Relaxed structures from a DFT study of the (501)[010] symmetric tilt grain boundary in C11b WSi2

They can include metastable forms and reference structures, such as a clean host or a free molecule. Learned potentials proposed many of the starting structures, and made any amorphous part.

The cleaved cell (100 Si and 50 W atoms, net moment 0.5 μB), relaxed in r2SCAN:
150
Lattice="3.2116 0 0 -1.6058 19.5753 0 0 0 45.4799" pbc="T T F"
Si -0.004 9.804 6.86
W -0.004 7.261 7.096
Si -0.004 4.676 7.224
Si -0.004 2.119 7.415
W 1.602 19.129 7.711
Si 1.602 16.599 7.808
Si 1.602 13.839 8.008
W 1.602 11.268 8.277
Si 1.602 8.664 8.422
Si 1.602 6.084 8.636
Si 1.602 0.962 9.039
W 1.602 3.529 8.956
Si -0.004 17.942 9.222
W -0.004 15.319 9.458
Si -0.004 12.712 9.629
Si -0.004 10.108 9.901
W -0.004 7.516 10.204
Si -0.004 4.946 10.396
Si -0.004 2.357 10.598
W 1.601 19.351 10.806
Si 1.602 16.757 10.936
Si 1.602 14.149 11.135
W 1.602 11.543 11.407
Si 1.602 8.936 11.643
Si 1.602 6.365 11.885
W 1.601 3.779 12.124
Si 1.601 1.192 12.294
Si -0.005 18.197 12.461
W -0.004 15.585 12.641
Si -0.003 12.967 12.852
Si -0.003 10.375 13.102
W -0.003 7.775 13.383
Si -0.004 5.184 13.614
Si -0.005 2.63 13.818
W 3.206 0.041 13.995
Si 1.601 17.02 14.131
Si 1.602 14.428 14.316
W 1.603 11.804 14.568
Si 1.604 9.18 14.841
Si 1.602 6.61 15.11
W 1.601 4.031 15.356
Si 1.599 1.458 15.527
Si -0.006 18.472 15.669
W -0.005 15.866 15.806
Si -0.003 13.244 16.005
Si -0.002 10.623 16.272
W -0.004 8.014 16.575
Si -0.005 5.431 16.884
Si -0.008 2.893 17.089
W -0.007 0.311 17.221
Si 1.6 17.294 17.315
Si 1.602 14.703 17.453
W 1.603 12.082 17.658
Si 1.607 9.446 18.007
Si 1.609 6.855 18.382
W 1.593 4.286 18.662
Si 1.595 1.706 18.809
W -0.005 16.13 18.945
Si -0.008 18.72 18.886
Si -0.004 13.522 19.076
Si 0.003 10.881 19.429
W 0.02 8.316 19.694
Si -0.02 5.714 20.214
Si -0.019 3.152 20.446
W -0.012 0.514 20.481
Si 1.601 14.911 20.549
Si 1.599 17.481 20.502
W 1.6 12.37 20.636
Si 1.625 9.762 20.991
Si 1.588 1.852 22.102
W 1.56 4.515 22.109
Si 0.483 7.284 22.113
Si -0.001 13.612 22.088
W -0.005 16.223 22.096
Si -0.009 18.816 22.097
Si 1.634 9.661 23.25
W 1.61 12.305 23.509
Si 1.604 14.88 23.629
W -0.011 0.499 23.724
Si 1.6 17.465 23.69
Si -0.018 3.137 23.765
Si -0.015 5.688 24.006
W 0.027 8.267 24.543
Si 0.011 10.835 24.763
Si 0.001 13.471 25.076
W -0.003 16.093 25.233
Si -0.006 18.694 25.307
Si 1.597 1.682 25.395
W 1.597 4.256 25.559
Si 1.614 6.813 25.854
Si 1.613 9.41 26.211
W 1.606 12.045 26.518
Si 1.605 14.661 26.719
Si 1.602 17.258 26.864
W -0.005 0.28 26.978
Si -0.005 2.863 27.122
Si -0.001 5.399 27.339
W 0.001 7.982 27.649
Si 0.002 10.592 27.93
Si 0 13.202 28.175
W -0.002 15.828 28.369
Si -0.003 18.44 28.519
Si 1.602 1.426 28.675
W 1.604 3.999 28.86
Si 1.606 6.58 29.114
Si 1.607 9.147 29.378
W 1.606 11.767 29.632
Si 1.605 14.388 29.85
Si 1.604 16.985 30.036
W 3.209 0.008 30.199
Si -0.002 2.599 30.386
Si -0.001 5.155 30.602
W 0 7.743 30.846
Si 0 10.34 31.116
Si -0.001 12.928 31.336
W -0.002 15.55 31.522
Si -0.002 18.166 31.717
Si 1.604 1.16 31.907
W 1.604 3.743 32.09
Si 1.605 6.333 32.344
Si 1.605 8.903 32.589
W 1.605 11.508 32.813
Si 1.604 14.116 33.016
Si 1.604 16.724 33.2
W 1.604 19.311 33.394
Si -0.002 2.333 33.609
Si -0.001 4.899 33.826
W -0.001 7.483 34.041
Si -0.001 10.08 34.351
Si -0.001 12.649 34.55
W -0.001 15.298 34.673
Si -0.002 17.887 34.91
Si 1.604 0.902 35.117
W 1.604 3.471 35.279
Si 1.605 6.064 35.56
Si 1.605 8.653 35.833
W 1.605 11.25 36.015
Si 1.604 13.91 36.055
Si 1.604 16.484 36.48
W 1.604 19.05 36.56
Si -0.002 2.048 36.858
Si -0.001 4.627 37.059
W -0.001 7.225 37.186
Si -0.001 9.782 37.408
W -0.001 15.041 37.772
Si 1.604 13.019 38.113
Si -0.002 17.605 38.069
Si 1.604 0.645 38.278
W 1.604 3.227 38.387
Si 1.604 5.777 38.62
